Relaxed structures: amorphous SiO2/HfO2 with an oxide layer of 50% Mg and 50% Pm

Each slab has the added oxide between SiO2 below and HfO2 above. Learned potentials melted, quenched and relaxed it. DFT then relaxed only its middle, for up to 12 steps.

A slab (Hf24Mg4O106Pm4Si24), relaxed in r2SCAN:
162
Lattice="10.5 0 0 0 10.5 0 0 0 29" pbc="T T F"
O 7.549 8.555 5.337
O 9.002 6.321 5.518
O 10.416 8.448 5.474
O 5.518 10.246 5.681
O 6.22 2.295 5.868
Si 8.935 7.883 5.878
O 3.552 1.296 5.978
O 8.865 1.651 6.061
O 2.024 6.709 6.131
O 2.268 9.375 6.09
O 0.997 1.225 6.207
O 8.237 4.099 6.328
O 0.493 4.634 6.277
Si 5.123 1.172 6.359
Si 1.264 8.144 6.377
Si 6.49 9.203 6.416
Si 9.44 5.14 6.546
Si 2.34 0.419 6.612
Si 7.66 2.62 6.58
Si 10.136 1.412 7.032
Si 1.809 5.321 6.997
O 3.163 4.462 7.299
O 5.609 8.139 7.271
O 8.773 8.165 7.486
O 7.305 10.165 7.464
O 9.89 0.076 7.91
O 0.75 8.021 7.926
O 5.156 1.197 7.996
O 9.471 5.821 8.024
O 10.246 2.674 8.06
O 2.434 0.303 8.222
O 7.465 2.416 8.184
Si 8.641 9.618 8.188
O 1.423 5.681 8.55
O 5.323 3.706 8.697
Si 4.047 4.688 8.691
O 4.529 6.225 8.703
Si 0.167 6.698 8.723
Si 5.025 7.752 8.747
Si 6.013 2.256 8.893
O 3.753 8.69 9.164
Si 2.697 9.896 9.532
Si 10.046 2.733 9.704
O 6.25 8.112 9.732
O 8.89 9.362 9.786
O 3.351 4.324 10.1
O 9.739 1.224 10.237
O 8.956 3.742 10.278
O 10.479 7.005 10.293
O 1.183 9.726 10.254
O 6.259 1.884 10.419
O 0.978 3.01 10.466
O 3.59 0.179 10.633
Si 10.09 10.195 10.559
Si 6.155 8.505 11.294
Si 3.114 4.817 11.615
O 2.126 6.089 11.562
O 6.464 10.048 11.61
Si 0.624 6.614 11.765
Si 6.284 1.141 11.855
O 4.806 7.925 11.924
Si 1.209 2.687 12.045
O 7.198 7.549 12.133
Si 3.477 0.597 12.186
O 9.864 10.038 12.17
O 1.964 1.244 12.278
O 4.525 5.108 12.347
Pm 8.487 3.977 12.408
O 4.799 1.461 12.489
O 2.339 3.73 12.539
O 9.973 5.767 12.541
O 0.752 7.904 12.746
O 7.464 1.696 12.785
O 10.317 2.663 12.86
Mg 1.245 9.784 13.004
Hf 5.612 6.514 13.142
O 3.246 9.881 13.234
Pm 9.04 8.066 13.341
Mg 9.336 1.056 13.665
O 7.234 5.51 13.898
O 0.491 0.348 14.525
O 4.782 7.463 14.687
O 8.334 9.995 14.803
O 5.263 0.278 14.961
O 8.166 2.64 15.144
Hf 3.922 9.399 15.185
O 1.847 8.84 15.347
O 9.645 7.464 15.478
Hf 6.94 1.068 15.582
Mg 1.162 7.051 15.667
Si 1.215 10.304 15.839
Pm 8.067 4.742 16.018
O 2.811 5.698 16.012
O 2.647 0.5 16.228
Hf 4.565 6.474 16.552
Hf 8.692 8.904 16.581
O 5.907 4.952 16.741
O 4.284 8.456 16.964
O 0.077 10.157 17.039
O 7.166 10.18 17.036
O 5.94 2 17.143
O 7.322 7.361 17.076
Mg 3.87 1.639 17.346
O 0.358 4.239 17.427
O 1.217 6.98 17.575
Hf 2.252 5.013 17.909
O 3.719 3.545 18.052
O 8.014 3.784 18.159
O 3.802 6.326 18.414
O 4.412 0.171 18.516
Hf 5.846 3.84 18.534
O 9.121 8.578 18.629
Hf 6.392 0.454 18.768
O 8.486 0.823 18.929
Hf 7.442 7.215 19.029
Hf 10.268 0.327 19.114
Hf 9.81 3.964 19.057
O 9.086 5.994 19.128
Hf 0.173 7.316 19.141
Pm 3.797 8.627 19.189
O 0.495 2.144 19.446
O 6.346 5.609 19.55
O 1.087 5.452 19.649
O 6.321 8.941 19.563
O 1.156 9.112 19.623
O 6.211 2.232 19.686
O 4.932 0.35 21.272
O 10.182 0.349 21.264
O 4.927 3.853 21.274
O 10.179 3.857 21.264
O 10.179 7.349 21.264
O 4.928 7.35 21.274
O 2.209 0.345 21.463
O 7.456 0.348 21.465
O 2.206 3.845 21.466
O 7.454 3.849 21.469
O 2.207 7.345 21.468
O 7.455 7.348 21.47
Hf 1.097 2.094 21.748
Hf 1.096 9.094 21.749
Hf 6.344 2.097 21.758
Hf 1.093 5.595 21.751
Hf 6.341 5.599 21.759
Hf 6.345 9.098 21.757
Hf 8.933 0.346 22.85
Hf 3.679 0.344 22.855
Hf 3.677 3.844 22.858
Hf 8.931 3.848 22.852
Hf 3.679 7.344 22.858
Hf 8.932 7.346 22.853
O 4.974 2.098 23.229
O 10.226 2.1 23.218
O 4.972 5.599 23.232
O 10.225 5.6 23.225
O 4.974 9.097 23.229
O 10.227 9.097 23.22
O 2.532 2.093 23.279
O 7.787 2.097 23.279
O 2.531 5.593 23.281
O 7.785 5.598 23.282
O 2.532 9.096 23.28
O 7.786 9.099 23.28

A slab (Hf24Mg4O106Pm4Si24), relaxed in r2SCAN:
162
Lattice="10.5 0 0 0 10.5 0 0 0 29" pbc="T T F"
O 5.884 4.93 5.334
O 6.747 2.186 5.42
O 7.482 9.965 5.486
O 4.007 6.961 5.619
O 6.456 7.503 5.632
O 4.28 2.982 5.783
O 2.08 8.963 5.827
O 2.395 1.121 5.902
Si 5.82 3.424 5.99
O 1.711 3.65 5.986
O 1.597 6.34 5.956
Si 5.43 6.338 6.062
Si 7.099 0.85 6.287
Si 2.645 7.499 6.308
O 8.898 7.745 6.345
Si 7.484 8.54 6.298
Si 2.865 2.581 6.423
O 9.919 5.189 6.406
Si 1.023 4.974 6.597
Si 1.762 10.338 6.657
O 0.201 0.15 6.986
O 5.765 0.5 7.186
Si 9.241 6.435 7.235
O 8.332 1.097 7.307
O 6.34 3.605 7.531
O 5.428 6.012 7.677
O 7.07 8.876 7.846
O 7.943 5.783 7.926
O 2.886 7.628 7.913
O 3.097 2.569 8.023
Si 9.657 0.679 8.117
O 2.472 10.2 8.101
O 1.308 4.886 8.199
Si 6.574 5.019 8.314
O 10.321 6.966 8.356
Si 6.027 9.979 8.437
Si 3.154 8.936 8.835
O 10.076 2.051 8.911
O 4.735 9.194 8.965
O 9.374 10.011 9.225
Si 0.45 5.723 9.283
O 6.867 0.189 9.628
Si 3.557 2.758 9.581
O 5.176 2.353 9.766
O 9.853 4.625 9.837
O 6.436 4.702 9.877
Si 9.613 3.031 10.113
Si 8.12 9.828 10.218
O 3.381 4.192 10.261
O 2.528 8.662 10.281
O 2.555 1.739 10.418
O 8.016 2.736 10.38
Si 6.418 3.169 10.459
O 1.294 6.303 10.539
O 7.372 8.431 10.737
O 0.117 2.635 11.348
Si 1.592 7.795 11.284
Si 1.578 1.947 11.694
O 0.251 8.476 11.716
O 8.457 10.243 11.785
O 6.046 3.199 12.035
Pm 2.981 5.026 12.264
Si 7.345 9.015 12.288
O 2.526 7.293 12.54
O 1.385 0.6 12.559
O 2.34 2.847 12.86
O 6.132 9.845 12.908
O 8.069 8.031 13.317
Si 6.124 4.082 13.4
O 7.546 4.833 13.546
Pm 10.136 9.701 13.522
O 4.847 5.045 13.585
Hf 6.303 0.764 14.34
O 8.25 1.3 14.274
Mg 8.58 3.246 14.348
O 9.968 4.691 14.325
Hf 8.895 6.418 14.29
Hf 2.321 1.2 14.391
O 0.033 7.459 14.395
O 6.017 2.982 14.617
O 2.286 5.176 14.708
Pm 2.182 7.619 14.8
O 1.726 9.886 14.82
O 4.237 0.821 14.856
O 0.429 2.077 14.858
Hf 0.924 3.998 15.471
O 9.374 9.827 15.738
Pm 4.376 4.387 15.929
O 6.426 10.122 15.861
O 2.641 2.758 15.98
O 8.332 6.578 16.123
Hf 9.631 1.168 16.234
O 8.662 3.054 16.317
O 3.867 6.712 16.264
Mg 4.689 0.109 16.688
Mg 7.897 9.589 17.037
O 0.809 4.288 17.451
O 0.622 1.365 17.574
O 5.916 1.587 17.588
O 6.202 4.482 17.583
Si 3.503 7.511 17.604
O 1.94 7.911 17.598
Si 8.408 6.966 17.685
O 4.402 8.889 17.776
O 8.477 0.855 17.928
Hf 7.548 2.849 17.928
O 7.075 7.912 17.917
O 9.49 8.174 17.993
Hf 2.164 2.531 18.061
O 3.647 3.959 18.287
O 3.448 1.015 18.411
O 8.813 5.707 18.572
O 4.075 6.702 18.91
Hf 0.59 8.206 19.107
Hf 5.14 1.229 19.348
O 9.018 3.068 19.278
Hf 10.342 4.595 19.277
Hf 5.163 4.805 19.252
Hf 5.631 8.116 19.294
Mg 10.113 1.235 19.388
O 1.173 2.985 19.782
O 6.129 2.986 19.793
O 0.915 6.355 19.805
O 0.872 9.99 19.798
O 6.133 10.023 19.76
O 6.371 6.361 19.883
O 5.056 1.207 21.445
O 10.305 1.209 21.443
O 5.052 4.696 21.447
O 5.054 8.197 21.44
O 10.303 8.195 21.442
O 10.301 4.697 21.453
O 2.33 1.2 21.634
O 7.58 1.203 21.641
O 2.326 4.696 21.647
O 7.577 4.7 21.65
O 2.326 8.193 21.631
O 7.577 8.201 21.638
Hf 1.21 2.947 21.933
Hf 6.462 2.95 21.935
Hf 1.209 6.444 21.932
Hf 6.462 6.449 21.929
Hf 1.214 9.947 21.92
Hf 6.464 9.951 21.928
Hf 3.796 1.196 23.024
Hf 9.049 1.2 23.027
Hf 3.797 4.694 23.03
Hf 9.045 4.699 23.036
Hf 3.794 8.194 23.019
Hf 9.046 8.2 23.025
O 5.085 2.948 23.404
O 10.338 2.946 23.407
O 5.085 6.448 23.396
O 10.336 6.451 23.404
O 2.647 9.944 23.445
O 5.085 9.947 23.392
O 10.337 9.951 23.387
O 2.646 2.942 23.459
O 7.898 2.949 23.463
O 2.647 6.449 23.456
O 7.896 6.455 23.458
O 7.898 9.95 23.456

A slab (Hf24Mg4O106Pm4Si24), relaxed in r2SCAN:
162
Lattice="10.5 0 0 0 10.5 0 0 0 29" pbc="T T F"
O 0.84 8.941 5.294
O 9.098 7.178 5.536
O 5.346 7.885 5.613
O 3.725 9.862 5.557
O 6.382 10.398 5.747
O 8.989 4.465 5.798
O 1.665 0.791 5.86
O 8.192 1.866 5.953
O 2.261 3.598 6.025
O 4.191 5.452 5.989
O 6.791 5.821 6.013
Si 2.143 9.735 5.998
Si 9.937 8.491 6.073
Si 5.168 9.394 6.18
O 8.937 9.77 6.162
Si 8.383 5.905 6.283
Si 5.375 6.476 6.411
Si 7.77 0.373 6.461
Si 1.586 2.216 6.623
Si 9.028 3.075 6.65
O 0.037 2.566 6.829
Si 2.922 4.879 6.817
O 1.899 6.135 7.056
O 2.336 8.826 7.359
O 10.449 7.977 7.527
Si 1.474 7.513 7.835
O 5.347 9.317 7.809
O 8.534 5.994 7.908
O 2.355 1.893 8.009
O 5.153 6.781 8.008
O 7.542 0.557 8.057
O 8.458 3.424 8.148
O 3.437 4.273 8.248
Si 5.214 8.133 8.924
Si 8.52 4.809 9.018
Si 2.932 2.97 9.062
O 9.723 0.812 9.445
Si 8.081 0.839 9.532
O 1.641 7.472 9.451
O 3.916 8.617 9.774
O 1.738 3.71 9.879
O 7.21 5.215 9.864
O 6.45 7.88 9.893
O 3.879 2.167 10.098
O 9.729 4.409 10.081
O 1.502 10.084 10.14
O 7.437 2.185 10.209
Si 2.381 8.668 10.285
Si 0.277 0.529 10.641
O 7.757 10.18 10.649
Si 7.167 6.653 10.692
Si 0.487 3.688 10.866
O 8.64 7.006 11.118
O 0.49 2.043 11.305
Si 4.027 1.711 11.681
Si 6.954 2.256 11.772
O 6.126 6.319 11.921
O 2.472 8.328 11.872
O 10.06 10.295 11.942
O 3.386 0.247 12.01
O 5.602 1.395 11.952
Si 8.407 10.331 12.133
O 0.595 4.544 12.221
O 6.633 3.711 12.331
Mg 9.591 5.934 12.359
O 8.155 1.436 12.558
O 3.368 2.801 12.621
Si 3.126 9.434 12.92
Si 6.421 5.167 13.05
O 7.945 9.407 13.314
O 7.926 5.494 13.589
O 4.401 8.826 13.712
Pm 2.575 4.499 13.779
O 10.245 7.048 13.814
O 1.876 9.76 13.925
Mg 6.279 8.967 13.995
Pm 0.231 1.419 14.059
O 5.147 5.295 14.059
O 2.546 6.793 14.68
Hf 1.087 8.028 14.729
O 1.034 3.224 14.87
Mg 4.512 6.973 14.954
O 8.793 1.889 15.294
Pm 8.581 6.491 15.46
O 6.454 7.83 15.552
O 6.758 3.779 15.719
O 3.284 4.143 15.937
O 0.431 0.205 16.008
Si 8.175 3.147 16.117
O 9.261 4.342 16.28
O 0.074 7.641 16.416
Hf 5.024 4.206 16.686
Mg 9.162 0.633 16.784
O 4.836 6.273 16.896
Pm 1.075 3.978 17.084
O 5.105 2.231 17.559
O 7.836 2.293 17.58
O 7.659 6.349 17.591
Hf 6.097 7.661 17.62
O 7.864 9.823 17.584
O 2.451 2.231 17.69
O 2.483 9.285 17.695
Hf 1.367 0.557 17.793
O 5.252 9.576 17.761
O 1.941 6.053 17.9
Hf 6.278 0.762 18.205
O 10.31 1.851 18.151
Hf 1.019 7.845 18.205
O 0.031 9.739 18.641
O 4.633 4.353 18.731
O 9.933 4.414 18.965
Hf 3.688 2.476 19.233
O 4.718 7.533 19.201
Hf 8.915 2.711 19.323
Hf 3.415 5.884 19.256
Hf 8.579 5.857 19.293
O 9.889 7.421 19.278
Hf 8.743 9.263 19.331
Hf 3.786 9.406 19.306
O 2.364 0.615 19.716
O 4.919 0.732 19.666
O 7.763 0.728 19.75
O 7.387 7.764 19.715
O 2.396 4.107 19.818
O 7.508 4.161 19.797
O 2.294 7.777 19.839
O 3.48 2.436 21.427
O 8.729 2.447 21.418
O 3.482 5.942 21.425
O 8.732 5.933 21.418
O 3.478 9.438 21.426
O 8.727 9.435 21.417
O 0.955 2.44 21.613
O 6.202 2.44 21.613
O 0.958 5.941 21.617
O 6.205 5.939 21.611
O 0.952 9.44 21.612
O 6.201 9.44 21.614
Hf 2.072 0.69 21.908
Hf 7.318 0.69 21.901
Hf 2.075 4.189 21.909
Hf 7.326 4.189 21.904
Hf 2.074 7.691 21.91
Hf 7.321 7.69 21.9
Hf 4.74 2.438 23.008
Hf 9.987 2.439 23.002
Hf 4.742 5.938 23.006
Hf 9.987 5.937 23.004
Hf 4.737 9.438 23.009
Hf 9.985 9.438 23.001
O 0.635 0.689 23.43
O 3.446 0.688 23.38
O 5.888 0.689 23.433
O 8.695 0.691 23.366
O 0.64 4.187 23.432
O 3.451 4.191 23.378
O 5.893 4.188 23.431
O 8.698 4.191 23.379
O 0.637 7.691 23.434
O 3.448 7.691 23.382
O 5.891 7.688 23.43
O 8.696 7.686 23.37

A slab (Hf24Mg4O106Pm4Si24), relaxed in r2SCAN:
162
Lattice="10.5 0 0 0 10.5 0 0 0 29" pbc="T T F"
O 9.739 0.756 5.465
O 1.187 9.284 5.594
O 9.006 8.667 5.792
O 8.738 3.546 5.891
O 8.251 6.157 5.876
Si 10.173 9.781 6.051
O 3.973 8.956 6.194
O 6.047 0.08 6.309
O 2.245 6.961 6.251
Si 9.345 2.083 6.375
O 5.645 2.652 6.401
O 3.972 4.904 6.4
O 6.487 8.022 6.463
Si 2.411 8.58 6.466
Si 8.047 7.609 6.589
Si 8.325 4.835 6.813
O 3.032 2.526 6.919
Si 5.438 9.182 6.869
O 0.265 2.458 7.041
Si 4.377 3.445 7.033
Si 6.451 1.424 7.113
O 8.058 1.578 7.235
Si 2.793 5.747 7.18
Si 1.647 2.975 7.674
O 1.712 4.614 7.651
O 6.914 4.845 7.66
O 10.213 9.863 7.672
O 9.506 5.06 7.926
O 2.159 9.079 8.002
O 8.411 7.379 8.198
O 3.34 6.514 8.492
O 5.422 9.258 8.512
O 5.941 1.275 8.646
O 4.755 3.789 8.593
O 0.404 7.352 8.595
Si 0.667 8.96 8.616
Si 9.608 6.411 8.824
Si 6.05 4.673 9.041
O 1.731 2.239 9.103
O 5.624 6.111 9.605
Si 5.646 10.471 9.555
Si 4.089 6.564 9.931
O 0.434 9.601 10.061
O 6.833 3.909 10.238
O 9.632 6.011 10.41
O 6.869 10.129 10.54
O 4.409 0.335 10.566
Si 1.388 2.516 10.617
O 4.071 7.952 10.689
O 0.841 4.014 10.77
O 3.444 5.434 10.943
O 0.189 1.552 11.217
O 2.706 2.173 11.429
Si 0.026 10.379 11.403
Si 0.093 5.263 11.508
Si 4.068 1.415 11.745
O 7.657 1.933 11.681
Si 6.665 3.228 11.706
Si 7.511 0.31 11.911
O 5.18 2.564 11.911
O 9.005 10.166 11.876
O 1.238 6.288 12.113
Si 2.775 5.682 12.401
O 1.034 9.908 12.518
Pm 4.64 8.778 12.631
O 9.794 4.564 12.721
O 6.835 4.312 12.912
Mg 10.239 2.614 13.013
O 3.837 0.468 13.068
O 6.515 10.351 13.091
O 2.458 4.303 13.152
O 3.789 6.512 13.359
O 1.449 2.081 13.887
O 8.981 1.724 14.022
Mg 8.405 5.007 13.995
Hf 1.89 0.084 14.209
O 2.693 8.639 14.289
Si 2.463 3.264 14.413
Mg 5.464 4.064 14.386
O 3.995 2.833 14.643
O 6.527 2.486 14.917
O 8.573 6.742 14.881
O 5.366 8.403 14.861
Pm 5.222 0.689 15.13
Si 8.096 2.193 15.233
Pm 0.137 7.681 15.19
Hf 3.687 7.335 15.397
O 0.472 9.923 15.382
O 8.636 3.754 15.647
Mg 6.888 7.402 15.642
O 1.78 3.92 15.683
O 3.075 0.496 15.8
O 5.355 5.698 15.832
O 1.887 6.464 16.032
O 7.991 0.952 16.324
O 3.499 8.352 17.191
O 7.239 8.566 17.234
Hf 1.608 4.869 17.408
O 10.36 8.519 17.388
Pm 1.773 10.101 17.409
O 0.099 3.401 17.544
O 6.905 3.397 17.55
Hf 8.778 4.386 17.612
Hf 8.693 10.044 17.598
O 3.59 4.111 17.691
Hf 5.506 4.866 17.715
O 10.188 5.863 17.887
O 10.278 0.613 18.129
O 7.411 5.893 18.069
O 5.032 1.411 18.391
O 2.021 6.392 18.832
O 5.089 6.432 18.846
O 2.095 1.287 18.875
O 7.757 0.431 19.029
Hf 0.19 7.468 19.042
Hf 6.884 7.684 19.005
Hf 6.775 2.099 19.091
Hf 0.258 2.239 19.122
Hf 3.572 2.587 19.076
Hf 3.551 7.72 19.071
O 8.776 3.329 19.43
O 8.791 8.432 19.494
O 1.755 8.838 19.518
O 1.737 3.695 19.57
O 5.337 3.678 19.629
O 5.286 8.835 19.588
O 0.001 2.369 21.208
O 3.525 2.369 21.211
O 7.013 2.367 21.214
O 0.015 7.619 21.206
O 3.535 7.621 21.204
O 7.025 7.618 21.209
O 0.018 4.894 21.406
O 3.523 4.896 21.407
O 7.019 4.897 21.412
O 0.016 10.147 21.399
O 3.521 10.148 21.397
O 7.019 10.148 21.406
Hf 1.768 3.788 21.691
Hf 5.271 3.783 21.7
Hf 8.765 3.782 21.697
Hf 1.769 9.038 21.684
Hf 5.271 9.034 21.687
Hf 8.767 9.033 21.69
Hf 0.012 1.12 22.791
Hf 3.517 1.119 22.792
Hf 7.015 1.12 22.799
Hf 0.021 6.372 22.792
Hf 3.526 6.374 22.791
Hf 7.024 6.374 22.798
O 1.76 2.418 23.158
O 5.265 2.416 23.176
O 8.759 2.417 23.175
O 1.772 5.232 23.215
O 5.271 5.228 23.223
O 8.774 5.226 23.221
O 1.776 7.672 23.155
O 5.276 7.67 23.167
O 8.772 7.669 23.169
O 1.766 10.479 23.209
O 5.263 10.473 23.215
O 8.768 10.474 23.217

A slab (Hf24Mg4O106Pm4Si24), relaxed in r2SCAN:
162
Lattice="10.5 0 0 0 10.5 0 0 0 29" pbc="T T F"
O 8.508 2.124 5.524
O 8 7.351 5.534
O 0.157 7.94 5.491
O 2.84 7.321 5.574
O 0.565 1.267 5.678
O 5.411 6.386 5.739
O 2.162 9.77 5.688
O 5.884 2.443 5.763
O 3.276 1.653 5.894
O 7.429 4.682 5.892
O 9.048 9.944 5.889
Si 1.643 8.293 6.071
Si 9.2 8.319 6.14
Si 9.534 1 6.156
Si 7.337 3.072 6.197
Si 6.974 6.236 6.21
Si 1.981 0.748 6.303
Si 3.934 6.487 6.433
Si 4.66 1.943 6.713
O 3.195 5.057 6.658
O 4.979 0.571 7.529
O 9.196 7.953 7.743
O 1.437 8.235 7.668
O 9.583 1.3 7.76
O 7.467 2.858 7.805
O 4.41 3.12 7.802
O 7.012 6.582 7.811
O 1.915 0.639 7.949
Si 3.121 4.091 7.946
O 4.149 7.168 7.875
O 1.792 3.168 8.078
O 7.395 0.229 8.375
Si 8.22 1.629 8.563
Si 5.835 0.018 8.782
Si 8.152 7.243 8.772
Si 1.863 1.843 9.04
O 3.136 5.011 9.239
Si 1.48 8.525 9.232
O 5.526 8.995 9.175
Si 4.351 7.88 9.295
O 8.777 5.961 9.533
O 3.049 8.806 9.617
O 0.375 9.667 9.64
O 3.245 2.03 9.8
O 5.59 1.118 10.018
O 8.449 2.159 10.053
O 7.898 8.241 10.053
O 0.896 1.538 10.291
O 1.152 7.357 10.336
O 4.666 6.688 10.415
Si 3.967 5.179 10.589
Si 4.562 2.217 10.664
O 4.971 3.849 10.697
Si 0.421 0.131 10.959
Mg 8.391 4.865 11.005
Si 8.211 7.779 11.59
Si 8.639 1.937 11.667
O 9.682 0.67 11.83
O 2.884 5.187 11.768
Si 0.869 7.94 11.829
O 1.183 9.577 12
O 7.612 6.358 12.118
O 9.783 7.758 12.085
O 4.091 1.862 12.161
O 8.912 3.414 12.226
O 7.306 1.23 12.254
O 7.477 8.935 12.455
O 1.844 7.299 12.966
O 5.35 10.201 13.045
Si 6.988 10.363 13.054
Si 2.505 5.743 13.264
Si 4.376 1.014 13.495
O 1.32 4.947 13.986
O 3.911 5.742 14.044
Pm 6.036 6.538 13.96
O 3.216 0.209 14.268
O 5.258 1.804 14.562
O 7.415 10.395 14.585
O 6.965 4.752 14.688
Pm 9.325 4.909 14.801
Pm 1.667 9.167 15.007
Mg 5.306 3.6 15.346
O 10.373 7.133 15.455
O 6.905 7.893 15.549
O 10.391 10.485 15.511
O 3.668 8.144 15.627
Pm 5.295 9.798 15.56
O 10.481 3.167 15.661
Mg 1.777 4.124 15.697
Mg 8.709 9.462 15.667
O 3.442 3.276 16.16
Hf 10.434 1.501 16.865
O 1.945 0.524 17.035
O 8.426 0.467 17.137
O 1.837 5.743 17.107
O 8.719 5.742 17.1
O 5.267 6.043 17.14
O 5.922 3.395 17.209
O 1.633 8.365 17.308
O 5.211 0.813 17.371
Hf 0.013 7.01 17.407
O 8.838 8.37 17.368
Hf 3.571 7.237 17.453
Hf 6.993 7.21 17.521
O 5.337 8.587 17.546
Hf 3.308 1.924 17.594
Hf 7.093 1.863 17.865
O 8.951 2.851 17.853
O 1.404 2.885 17.983
Hf 5.319 4.592 18.748
O 10.48 0.422 18.79
Hf 1.929 4.602 18.849
Hf 8.655 4.568 18.805
Hf 1.698 9.767 18.815
Hf 8.767 9.729 18.883
O 0.024 5.375 18.993
O 3.598 5.727 19.013
O 7.002 5.722 19.03
Hf 5.162 9.932 19.003
O 3.394 0.437 19.182
O 3.676 3.183 19.222
O 3.464 8.397 19.239
O 6.996 0.434 19.282
O 0.013 8.346 19.323
O 7.111 8.361 19.307
O 6.983 3.184 19.424
O 1.784 4.248 20.982
O 8.783 4.249 20.977
O 5.282 4.255 20.979
O 1.785 9.496 20.981
O 5.283 9.504 20.977
O 8.78 9.5 20.978
O 1.782 1.719 21.173
O 5.282 1.727 21.172
O 8.783 1.722 21.174
O 1.782 6.969 21.175
O 5.282 6.977 21.178
O 8.783 6.972 21.168
Hf 0.034 2.836 21.463
Hf 3.531 2.839 21.463
Hf 7.033 2.84 21.46
Hf 0.033 8.085 21.46
Hf 3.531 8.088 21.465
Hf 7.033 8.09 21.461
Hf 1.782 0.25 22.565
Hf 5.282 0.254 22.562
Hf 8.781 0.251 22.563
Hf 1.782 5.5 22.567
Hf 5.282 5.503 22.566
Hf 8.782 5.502 22.56
O 0.032 4.206 22.934
O 3.533 4.207 22.938
O 7.033 4.208 22.934
O 0.031 9.456 22.932
O 3.533 9.457 22.938
O 7.032 9.458 22.936
O 0.032 1.397 22.992
O 3.531 1.399 22.989
O 7.031 1.401 22.987
O 0.029 6.648 22.989
O 3.53 6.649 22.993
O 7.035 6.65 22.988

A slab (Hf24Mg4O106Pm4Si24), relaxed in r2SCAN:
162
Lattice="10.5 0 0 0 10.5 0 0 0 29" pbc="T T F"
O 2.934 7.616 5.231
O 2.021 5.082 5.385
O 2.283 10.496 5.599
O 10.009 3.853 5.75
O 4.697 5.555 5.789
Si 3.159 6.142 5.915
O 1.854 2.555 6.005
O 7.084 4.106 6.005
Si 2.674 8.983 6.113
Si 1.091 3.98 6.183
O 6.705 0.15 6.364
Si 2.622 1.268 6.583
O 4.266 1.364 6.571
Si 8.585 3.684 6.596
O 9.384 10.019 6.56
Si 6.032 5.204 6.679
O 4.204 9.258 6.69
O 8.49 2.088 6.94
O 6.965 6.523 6.933
O 1.292 8.655 6.945
Si 5.177 0.056 6.97
Si 8.154 0.487 7.091
O 9.471 7.399 7.163
Si 10.236 8.835 7.356
O 2.877 6.383 7.502
O 1.141 4.42 7.749
O 8.774 4.814 7.777
Si 8.352 6.4 7.795
O 2.164 1.002 8.143
O 5.543 4.683 8.153
O 5.476 10.496 8.533
Si 2.068 5.465 8.566
O 8.065 0.122 8.669
O 10.206 9.215 8.936
Mg 0.045 3.957 9.434
O 3.187 4.717 9.414
O 8.142 6.617 9.354
O 1.005 6.206 9.52
Si 4.815 4.631 9.571
Si 2.165 1.066 9.828
O 9.066 2.961 9.802
Si 8.987 9.939 9.784
Si 5.166 0.182 10.145
O 3.703 0.866 10.232
O 1.629 2.661 10.202
O 5.153 3.275 10.311
O 5.367 5.944 10.306
O 1.245 0.154 10.707
O 8.236 8.819 10.671
O 6.239 1.188 10.758
Si 8.364 7.231 10.817
O 9.2 0.556 10.934
O 5.195 9.264 11.01
Si 9.018 2.174 11.156
Si 0.798 6.298 11.193
O 0.716 4.674 11.399
O 9.824 6.88 11.389
Si 6.001 2.678 11.612
Si 1.308 3.162 11.781
Si 5.882 5.883 11.848
O 7.341 6.656 11.904
O 7.715 2.577 12.023
O 1.86 7.135 11.993
O 10.379 2.383 12.131
O 5.984 4.38 12.326
Mg 0.146 0.233 12.389
Si 4.985 8.6 12.502
O 4.821 6.885 12.571
O 2.39 3.117 12.892
O 5.419 2.066 12.993
O 3.477 8.977 13.004
Si 2.027 8.233 13.283
O 0.785 9.23 13.35
O 6.126 8.7 13.613
O 9.015 0.565 13.806
Hf 7.381 1.945 14.128
O 8.26 3.936 14.306
O 2.206 7.382 14.637
Pm 8.213 7.818 14.608
Pm 3.95 2.804 14.664
O 6.268 0.655 14.987
O 9.835 6.175 14.985
O 6.699 6.072 15.066
O 6.053 3.372 15.202
Pm 4.538 7.082 15.164
O 0.835 1.804 15.319
Si 7.149 4.542 15.384
Pm 10.167 3.945 15.531
Hf 9.978 0.466 15.594
O 3.735 4.968 15.822
O 8.589 1.941 15.947
Mg 0.598 7.31 15.955
O 9.886 8.919 15.989
O 4.248 9.126 16.144
O 4.141 1.404 16.517
O 7.303 9.073 16.472
Hf 5.775 10.423 16.68
O 7.787 4.32 16.864
O 1.962 7.203 17.459
O 2.096 3.585 17.632
O 9.541 0.446 17.734
O 9.898 6.899 17.747
O 9.92 3.641 17.802
Hf 3.529 5.211 17.788
O 4.593 6.954 17.776
Hf 3.173 8.834 17.829
Hf 8.303 2.242 17.934
Hf 8.693 8.621 17.931
O 2.054 0.045 18.038
O 6.666 1.149 18.114
Hf 3.159 1.891 18.111
O 7.42 7.066 18.225
Mg 8.567 5.45 18.3
O 4.648 3.819 18.617
O 5.004 9.484 18.663
O 10.411 8.878 19.216
Hf 0.749 3.824 19.268
Hf 0.814 7.065 19.263
Hf 5.89 7.609 19.334
Hf 0.307 0.313 19.441
O 2.191 5.368 19.453
O 1.619 1.97 19.65
O 7.431 9.281 19.624
O 4.202 1.444 19.714
O 9.405 1.914 19.738
O 2.723 8.309 19.707
O 7.504 4.536 19.757
O 10.064 5.414 19.853
Hf 5.75 0.167 20.396
Hf 5.71 3.969 20.415
O 4.838 5.952 20.458
O 6.591 2.138 20.785
O 7.202 7.075 20.944
O 5.18 8.597 21.155
O 1.653 10.406 21.154
O 1.288 3.762 21.279
O 1.507 7.021 21.293
O 9.664 10.381 21.277
Hf 2.864 1.769 21.416
Hf 8.503 5.449 21.533
O 9.55 7.24 21.531
Hf 8.47 1.627 21.568
O 3.913 3.588 21.568
Hf 2.807 5.382 21.593
Hf 3.095 8.806 21.602
O 4.091 0.23 21.84
O 9.159 3.545 21.772
O 7.163 0.043 21.936
Hf 8.166 8.749 21.938
O 6.594 4.962 22.313
Hf 5.721 6.826 22.392
O 3.725 6.973 22.654
Hf 0.471 10.479 22.866
Hf 0.295 3.594 22.973
Hf 0.41 7.132 22.992
O 1.683 1.811 23.078
O 1.764 8.857 23.232
O 9.679 1.629 23.26
O 1.676 5.237 23.301
O 9.7 5.42 23.313
O 6.996 7.953 23.343
O 9.737 8.89 23.417
